Relaxed structures from a DFT study of Co on Ge's site at the 90° Shockley partial in Ge (Fd-3m)

They can include metastable forms and reference structures, such as a clean host or a free molecule. Learned potentials proposed many of the starting structures, and made any amorphous part.

The defect in the dipole's cell (CoGe575, charge +1, net moment 2 μB), relaxed in r2SCAN:
576
Lattice="19.6782 -19.7375 0.0104 21.9969 19.7375 -0.0297 0 0 16.0607" pbc="T T T"
Ge 20.492 -16.855 0.011
Ge 22.778 -16.019 0.012
Ge 15.709 -13.592 0.005
Ge 22.688 -13.556 0.008
Ge 18.03 -12.754 0.008
Ge 24.97 -12.69 0.006
Ge 11.006 -10.312 0.014
Ge 18.012 -10.281 0.007
Ge 24.951 -10.242 0.003
Ge 20.336 -9.457 0.005
Ge 20.38 -6.99 0.007
Ge 27.289 -6.975 -0.002
Ge 15.734 -6.167 0.001
Ge 22.707 -6.162 0.002
Ge 29.597 -6.169 0.02
Ge 8.62 -6.146 0.008
Ge 36.328 -3.814 -0.013
Ge 15.842 -3.695 0.004
Ge 22.83 -3.697 0.004
Ge 29.668 -3.716 0.034
Ge 3.834 -2.877 0.019
Ge 18.215 -2.885 0.002
Ge 25.165 -2.869 -0.007
Ge 18.536 -0.43 0.011
Ge 1.122 0.412 0.026
Ge 20.872 0.411 -0.01
Ge 35.466 2.776 -0.02
Ge 7.671 2.919 -0.004
Ge 21.161 2.868 0.003
Ge 14.361 3.016 0.018
Ge 30.619 3.567 -0.011
Ge 23.506 3.697 -0.001
Ge 37.778 3.673 -0.014
Ge 16.664 3.759 0.005
Ge 30.643 6.072 0.01
Ge 16.725 6.197 0.007
Ge 23.618 6.162 0
Ge 32.987 6.917 -0.016
Ge 19.032 6.999 0
Ge 25.958 6.973 0
Ge 19.054 9.449 0.002
Ge 25.99 9.444 -0.003
Ge 12.159 9.461 -0.014
Ge 14.461 10.256 0.021
Ge 21.358 10.276 -0.006
Ge 28.322 10.26 0.006
Ge 14.433 12.69 0.049
Ge 21.321 12.738 -0.009
Ge 28.296 12.74 -0.006
Ge 16.727 13.492 -0.012
Ge 23.627 13.562 -0.012
Ge 23.525 16.026 -0.016
Ge 18.894 16.833 -0.022
Ge 31.961 -2.88 0.148
Ge 3.488 -0.412 0.08
Ge 7.951 0.449 0.073
Ge 13.931 0.638 0.277
Ge 32.593 -0.512 0.742
Ge 11.608 0.646 1.307
Ge 34.838 -0.646 1.8
Ge 11.042 2.999 1.843
Ge 12.203 -6.089 1.942
Ge 12.241 -3.583 1.876
Ge 24.359 0.407 1.941
Ge 8.716 7.071 1.939
Ge 17.019 -16.863 2.009
Ge 19.32 -16.025 2.017
Ge 19.218 -13.563 2.013
Ge 26.121 -13.522 1.998
Ge 14.491 -12.809 2.013
Ge 21.524 -12.737 2.012
Ge 14.497 -10.309 2.007
Ge 21.498 -10.275 2.01
Ge 28.379 -10.242 1.983
Ge 16.835 -9.471 2.016
Ge 30.695 -9.488 2.003
Ge 9.841 -9.443 2.022
Ge 23.803 -9.439 2.011
Ge 30.694 -7.067 2.01
Ge 16.879 -6.989 2.021
Ge 23.841 -6.983 2.011
Ge 9.849 -6.932 2.011
Ge 19.224 -6.174 2.015
Ge 26.151 -6.163 2.004
Ge 5.038 -3.686 2.032
Ge 19.341 -3.704 2.021
Ge 26.256 -3.707 2.008
Ge 35.246 -3.037 2.024
Ge 21.692 -2.877 2.008
Ge 28.568 -2.902 2.039
Ge 7.362 -2.827 2.042
Ge 14.685 -2.821 1.989
Ge 21.986 -0.419 1.993
Ge 28.838 -0.44 1.973
Ge 17.499 0.416 2.04
Ge 39.33 0.407 1.959
Ge 4.258 2.889 2.013
Ge 17.723 2.875 2.016
Ge 24.661 2.864 2
Ge 34.146 3.507 1.99
Ge 27.048 3.649 1.994
Ge 20.045 3.697 2.011
Ge 6.506 3.769 1.98
Ge 13.273 3.895 1.998
Ge 34.149 6.033 1.988
Ge 27.13 6.131 2
Ge 20.153 6.158 2.008
Ge 13.299 6.301 2.011
Ge 29.492 6.92 2.03
Ge 15.611 7.03 2.014
Ge 22.471 6.989 2.005
Ge 29.51 9.426 2.012
Ge 15.614 9.46 2.023
Ge 22.508 9.455 2.004
Ge 17.911 10.269 2.01
Ge 24.828 10.279 2.001
Ge 17.872 12.714 2.008
Ge 24.802 12.748 1.999
Ge 20.158 13.553 1.998
Ge 27.123 13.581 2
Ge 20.051 16.009 1.987
Ge 22.333 16.846 1.988
Ge 21.991 19.31 1.986
Ge 32.98 -6.261 2.092
Ge 32.965 -3.832 2.145
Ge 15.184 -0.389 2.087
Ge 4.666 0.434 2.086
Ge 31.682 2.757 2.094
Ge 7.081 -0.356 2.196
Ge 31.127 0.341 2.462
Ge 11.746 -0.359 3.61
Ge 11.137 -2.768 3.91
Ge 38.197 -0.438 3.948
Ge 27.681 0.381 3.947
Ge 35.806 0.356 3.854
Ge 9.887 3.854 3.864
Ge 9.871 6.279 3.923
Ge 20.497 -16.851 4.026
Ge 22.782 -16.015 4.029
Ge 15.718 -13.587 4.016
Ge 22.68 -13.559 4.021
Ge 18.039 -12.755 4.02
Ge 24.971 -12.729 4.016
Ge 11.007 -10.309 4.025
Ge 18.018 -10.285 4.019
Ge 24.937 -10.281 4.015
Ge 20.339 -9.463 4.017
Ge 27.232 -9.463 3.998
Ge 13.335 -9.435 4.006
Ge 20.381 -6.997 4.019
Ge 27.241 -7.033 4.01
Ge 13.356 -6.93 3.985
Ge 29.552 -6.298 4.012
Ge 22.7 -6.167 4.016
Ge 8.689 -6.058 4.029
Ge 15.718 -6.136 4.026
Ge 29.581 -3.891 4.027
Ge 15.798 -3.654 4.035
Ge 22.815 -3.706 4.015
Ge 8.676 -3.535 4.023
Ge 3.806 -2.885 4.028
Ge 18.193 -2.869 4.03
Ge 25.136 -2.882 4.009
Ge 3.463 -0.42 4.031
Ge 25.367 -0.422 3.992
Ge 1.131 0.42 4.003
Ge 20.882 0.41 4.035
Ge 28.167 2.818 4.038
Ge 35.478 2.823 3.973
Ge 14.296 2.905 3.983
Ge 21.169 2.869 4.017
Ge 7.619 3.019 4.014
Ge 16.609 3.704 4.019
Ge 23.514 3.696 4.005
Ge 37.8 3.681 3.984
Ge 16.703 6.159 4.02
Ge 23.627 6.167 4.009
Ge 32.996 6.919 4.005
Ge 19.014 6.973 4.014
Ge 25.968 6.983 4.001
Ge 12.161 7.07 4.016
Ge 19.045 9.427 4.012
Ge 12.156 9.49 4.021
Ge 26.007 9.464 4.004
Ge 14.471 10.245 4.038
Ge 21.347 10.265 4.011
Ge 28.345 10.299 4.009
Ge 21.313 12.728 4.006
Ge 28.343 12.796 4.003
Ge 16.733 13.508 4.03
Ge 23.616 13.553 4.003
Ge 23.506 16.015 3.996
Ge 18.911 16.843 4.001
Ge 36.348 -3.79 4.05
Ge 18.511 -0.414 4.089
Ge 14.041 0.442 4.068
Ge 30.606 3.582 4.133
Ge 30.64 6.085 4.075
Ge 14.454 12.669 4.065
Ge 31.812 -2.994 4.175
Ge 8.046 0.629 4.3
Ge 31.231 -0.65 4.746
Ge 10.359 0.636 5.341
Ge 28.917 -0.64 5.773
Ge 10.921 2.979 5.872
Ge 17.006 -16.865 6.031
Ge 19.311 -16.032 6.035
Ge 19.213 -13.568 6.033
Ge 26.117 -13.509 6.039
Ge 14.547 -12.747 6.025
Ge 21.52 -12.746 6.031
Ge 14.525 -10.268 6.013
Ge 21.488 -10.285 6.03
Ge 28.385 -10.256 6.002
Ge 16.857 -9.452 6.025
Ge 23.792 -9.459 6.022
Ge 30.687 -9.46 6.037
Ge 9.841 -9.445 6.035
Ge 16.894 -6.981 6.023
Ge 23.82 -7.008 6.026
Ge 30.685 -7.038 6.043
Ge 9.85 -6.94 6.033
Ge 19.235 -6.171 6.025
Ge 26.125 -6.204 6.018
Ge 12.198 -6.094 6.01
Ge 26.19 -3.765 6.023
Ge 5.019 -3.704 6.027
Ge 19.353 -3.707 6.027
Ge 12.229 -3.591 5.986
Ge 28.491 -3.021 6.01
Ge 21.699 -2.877 6.025
Ge 35.18 -2.928 6.024
Ge 7.324 -2.821 6.02
Ge 34.911 -0.455 5.953
Ge 21.995 -0.421 6.038
Ge 24.325 0.423 6.018
Ge 39.362 0.409 5.951
Ge 4.26 2.901 6.028
Ge 17.709 2.869 6.031
Ge 24.639 2.879 6.023
Ge 13.233 3.739 6
Ge 20.039 3.688 6.022
Ge 27.008 3.69 6.018
Ge 34.311 3.661 6.021
Ge 6.515 3.791 6.043
Ge 34.224 6.138 6.011
Ge 13.268 6.186 6.009
Ge 20.15 6.153 6.022
Ge 27.113 6.161 6.019
Ge 8.729 7.047 5.958
Ge 15.578 6.982 6.027
Ge 22.472 6.979 6.017
Ge 29.463 6.975 6.043
Ge 15.6 9.423 6.04
Ge 22.506 9.447 6.017
Ge 29.499 9.461 6.025
Ge 17.905 10.234 6.022
Ge 24.827 10.267 6.013
Ge 17.881 12.678 6.019
Ge 24.796 12.738 6.009
Ge 20.16 13.549 6.014
Ge 27.114 13.566 6.009
Ge 20.067 16.011 6.008
Ge 22.349 16.849 6.008
Ge 22.041 19.319 5.988
Ge 32.988 -6.27 6.081
Ge 32.96 -3.848 6.13
Ge 14.643 -2.82 6.069
Ge 6.798 -0.382 6.129
Ge 4.49 0.43 6.068
Ge 17.334 0.422 6.102
Ge 31.985 2.804 6.123
Ge 14.905 -0.351 6.207
Ge 32.636 0.392 6.415
Ge 10.228 -0.391 7.621
Ge 10.86 -2.804 7.917
Ge 27.939 0.355 7.86
Ge 36.035 0.374 7.939
Ge 9.889 3.84 7.913
Ge 20.49 -16.855 8.047
Ge 22.777 -16.021 8.045
Ge 15.724 -13.57 8.042
Ge 22.685 -13.558 8.04
Ge 18.043 -12.743 8.043
Ge 24.968 -12.694 8.038
Ge 11.009 -10.3 8.045
Ge 18.017 -10.273 8.04
Ge 24.946 -10.247 8.034
Ge 13.346 -9.459 8.024
Ge 20.34 -9.454 8.038
Ge 27.249 -9.431 8.009
Ge 13.382 -6.97 8.001
Ge 20.379 -6.987 8.04
Ge 27.276 -6.988 8.026
Ge 15.737 -6.163 8.034
Ge 22.703 -6.163 8.035
Ge 29.585 -6.189 8.047
Ge 8.62 -6.145 8.039
Ge 36.334 -3.803 8.003
Ge 8.535 -3.667 8.028
Ge 15.844 -3.692 8.037
Ge 22.818 -3.697 8.04
Ge 18.219 -2.883 8.037
Ge 25.149 -2.873 8.029
Ge 18.541 -0.429 8.049
Ge 25.526 -0.424 7.964
Ge 38.338 -0.438 7.986
Ge 20.88 0.41 8.034
Ge 28.208 2.825 7.985
Ge 35.511 2.814 8.036
Ge 7.669 2.919 8.026
Ge 21.159 2.867 8.035
Ge 14.36 3.015 8.048
Ge 30.618 3.606 8.047
Ge 23.501 3.698 8.031
Ge 37.815 3.698 8.026
Ge 16.663 3.759 8.036
Ge 30.645 6.103 8.03
Ge 16.725 6.197 8.038
Ge 23.616 6.163 8.03
Ge 9.863 6.264 7.968
Ge 32.998 6.933 8.018
Ge 12.164 7.038 8.011
Ge 19.032 6.996 8.031
Ge 25.954 6.976 8.029
Ge 19.056 9.445 8.033
Ge 25.988 9.448 8.026
Ge 12.16 9.461 8.018
Ge 14.466 10.244 8.048
Ge 21.358 10.276 8.025
Ge 28.319 10.269 8.035
Ge 21.323 12.738 8.023
Ge 28.295 12.746 8.023
Ge 16.732 13.498 8.012
Ge 23.628 13.563 8.021
Ge 23.527 16.027 8.02
Ge 18.905 16.83 8.01
Ge 29.623 -3.742 8.054
Ge 3.835 -2.876 8.053
Ge 3.487 -0.411 8.118
Ge 1.119 0.412 8.072
Ge 7.949 0.449 8.103
Ge 14.445 12.675 8.074
Ge 31.937 -2.992 8.172
Ge 13.931 0.637 8.308
Ge 32.512 -0.646 8.667
Ge 11.607 0.646 9.336
Ge 34.792 -0.641 9.768
Ge 12.241 -3.582 9.907
Ge 11.042 2.999 9.873
Ge 19.219 -13.563 10.05
Ge 26.121 -13.522 10.03
Ge 14.494 -12.804 10.048
Ge 21.525 -12.737 10.046
Ge 14.499 -10.305 10.041
Ge 21.499 -10.274 10.043
Ge 28.378 -10.243 10.014
Ge 16.837 -9.469 10.05
Ge 30.692 -9.488 10.035
Ge 23.804 -9.438 10.043
Ge 30.69 -7.066 10.042
Ge 23.843 -6.982 10.043
Ge 9.85 -6.93 10.042
Ge 19.226 -6.173 10.05
Ge 26.153 -6.161 10.034
Ge 12.203 -6.088 9.975
Ge 26.259 -3.705 10.038
Ge 35.235 -3.032 10.026
Ge 21.696 -2.875 10.048
Ge 14.686 -2.821 10.021
Ge 22.005 -0.419 10.039
Ge 28.819 -0.438 9.987
Ge 24.387 0.405 9.997
Ge 39.33 0.404 10.038
Ge 4.259 2.889 10.046
Ge 17.723 2.876 10.049
Ge 24.665 2.865 10.026
Ge 34.159 3.518 10.035
Ge 20.045 3.697 10.044
Ge 27.049 3.651 10.017
Ge 6.507 3.769 10.012
Ge 13.273 3.894 10.029
Ge 34.152 6.042 10.023
Ge 27.13 6.134 10.024
Ge 20.153 6.157 10.04
Ge 13.299 6.301 10.043
Ge 15.611 7.03 10.046
Ge 22.472 6.989 10.037
Ge 8.715 7.07 9.97
Ge 29.507 9.435 10.037
Ge 22.508 9.454 10.036
Ge 17.911 10.269 10.038
Ge 24.828 10.278 10.033
Ge 17.871 12.714 10.035
Ge 24.803 12.748 10.031
Ge 20.158 13.551 10.031
Ge 27.123 13.581 10.033
Ge 20.051 16.007 10.023
Ge 22.332 16.845 10.024
Ge 21.992 19.309 10.041
Ge 17.021 -16.865 10.058
Ge 19.321 -16.025 10.057
Ge 9.842 -9.441 10.055
Ge 16.88 -6.987 10.054
Ge 32.987 -6.298 10.116
Ge 5.039 -3.686 10.065
Ge 19.344 -3.702 10.058
Ge 28.572 -2.899 10.07
Ge 7.363 -2.828 10.074
Ge 15.184 -0.388 10.12
Ge 4.669 0.435 10.12
Ge 17.5 0.417 10.075
Ge 31.688 2.801 10.123
Ge 29.488 6.935 10.056
Ge 15.614 9.459 10.057
Ge 32.978 -3.881 10.169
Ge 7.083 -0.356 10.228
Ge 31.11 0.387 10.332
Ge 11.745 -0.359 11.64
Ge 11.136 -2.769 11.941
Ge 35.653 0.292 11.941
Ge 9.888 3.853 11.895
Ge 24.976 -12.722 12.048
Ge 24.946 -10.27 12.046
Ge 20.337 -9.465 12.05
Ge 13.332 -9.439 12.039
Ge 27.242 -9.447 12.029
Ge 27.261 -7.009 12.041
Ge 13.355 -6.933 12.017
Ge 29.571 -6.258 12.045
Ge 22.707 -6.163 12.05
Ge 25.159 -2.874 12.047
Ge 25.442 -0.42 12.043
Ge 38.112 -0.449 11.99
Ge 1.141 0.42 12.044
Ge 27.786 0.388 12.027
Ge 35.436 2.778 12.034
Ge 14.296 2.905 12.014
Ge 21.173 2.869 12.048
Ge 7.62 3.018 12.045
Ge 23.52 3.695 12.036
Ge 37.765 3.654 12.022
Ge 23.63 6.165 12.039
Ge 9.871 6.278 11.955
Ge 32.988 6.912 12.041
Ge 19.013 6.975 12.045
Ge 25.973 6.98 12.033
Ge 12.161 7.07 12.047
Ge 19.044 9.43 12.043
Ge 26.009 9.461 12.035
Ge 21.347 10.265 12.043
Ge 28.346 10.295 12.042
Ge 21.312 12.726 12.039
Ge 28.344 12.792 12.035
Ge 23.616 13.551 12.035
Ge 23.505 16.012 12.03
Ge 18.897 16.842 12.03
Ge 20.501 -16.851 12.062
Ge 22.784 -16.011 12.062
Ge 15.702 -13.608 12.052
Ge 22.685 -13.554 12.053
Ge 18.025 -12.766 12.054
Ge 11.006 -10.315 12.057
Ge 18.014 -10.293 12.052
Ge 20.385 -6.998 12.052
Ge 8.689 -6.059 12.061
Ge 15.716 -6.138 12.058
Ge 29.63 -3.837 12.06
Ge 36.336 -3.792 12.064
Ge 15.797 -3.655 12.068
Ge 22.831 -3.701 12.051
Ge 8.677 -3.536 12.054
Ge 3.805 -2.887 12.062
Ge 18.192 -2.869 12.063
Ge 3.47 -0.422 12.067
Ge 18.514 -0.413 12.122
Ge 14.039 0.443 12.098
Ge 20.887 0.41 12.071
Ge 28.179 2.839 12.055
Ge 16.608 3.706 12.05
Ge 30.633 6.091 12.089
Ge 16.702 6.161 12.052
Ge 12.153 9.49 12.052
Ge 14.468 10.244 12.072
Ge 14.448 12.667 12.106
Ge 16.725 13.507 12.051
Ge 31.877 -2.952 12.169
Ge 30.595 3.6 12.18
Ge 8.049 0.629 12.33
Ge 31.577 -0.506 12.582
Ge 10.361 0.637 13.372
Ge 29.154 -0.563 13.844
Ge 10.923 2.979 13.903
Ge 14.508 -10.297 14.043
Ge 28.384 -10.254 14.032
Ge 26.155 -6.17 14.05
Ge 12.196 -6.097 14.04
Ge 12.227 -3.593 14.016
Ge 7.325 -2.822 14.05
Ge 34.6 -0.565 14.006
Ge 24.351 0.418 14.048
Ge 39.332 0.397 13.969
Ge 13.234 3.74 14.03
Ge 27.015 3.684 14.049
Ge 34.18 6.063 14.043
Ge 13.268 6.187 14.039
Ge 8.729 7.048 13.988
Ge 22.474 6.979 14.047
Ge 22.507 9.445 14.047
Ge 24.829 10.264 14.044
Ge 17.873 12.683 14.047
Ge 24.797 12.734 14.04
Ge 20.154 13.549 14.044
Ge 27.115 13.562 14.041
Ge 20.055 16.01 14.038
Ge 22.339 16.847 14.037
Ge 22.023 19.316 14.011
Ge 16.994 -16.875 14.06
Ge 19.301 -16.036 14.064
Ge 19.211 -13.571 14.063
Ge 26.118 -13.508 14.069
Ge 14.507 -12.788 14.056
Ge 21.519 -12.743 14.061
Ge 21.495 -10.278 14.06
Ge 9.84 -9.451 14.066
Ge 16.843 -9.468 14.055
Ge 30.683 -9.459 14.066
Ge 23.802 -9.445 14.052
Ge 16.888 -6.993 14.053
Ge 23.843 -6.988 14.057
Ge 30.68 -7.036 14.075
Ge 9.849 -6.944 14.064
Ge 32.972 -6.258 14.116
Ge 19.232 -6.177 14.055
Ge 5.021 -3.708 14.058
Ge 19.354 -3.711 14.057
Ge 26.257 -3.721 14.054
Ge 35.186 -2.962 14.057
Ge 21.703 -2.877 14.055
Ge 28.574 -2.943 14.05
Ge 14.64 -2.82 14.099
Ge 22.012 -0.422 14.067
Ge 4.499 0.43 14.099
Ge 17.328 0.423 14.129
Ge 31.844 2.565 14.107
Ge 4.264 2.901 14.058
Ge 17.71 2.869 14.061
Ge 24.647 2.876 14.053
Ge 34.183 3.555 14.053
Ge 20.041 3.69 14.051
Ge 6.518 3.792 14.073
Ge 20.15 6.155 14.052
Ge 27.116 6.156 14.051
Ge 15.576 6.985 14.06
Ge 29.47 6.96 14.078
Ge 15.597 9.426 14.075
Ge 29.5 9.449 14.058
Ge 17.901 10.239 14.051
Ge 32.95 -3.835 14.17
Ge 6.803 -0.383 14.16
Ge 14.901 -0.351 14.236
Co 32.4 0.293 14.585
Ge 10.23 -0.392 15.652
Ge 10.86 -2.805 15.947
Ge 35.925 0.326 15.911
Ge 27.988 0.362 15.894
Ge 9.89 3.841 15.944
Ge 27.254 -9.421 16.04
Ge 13.38 -6.976 16.03
Ge 25.556 -0.423 15.996
Ge 38.272 -0.442 15.983
Ge 28.21 2.831 16.029
Ge 9.863 6.265 15.997
Ge 12.164 7.038 16.041
Ge 13.34 -9.467 16.052
Ge 8.535 -3.669 16.058
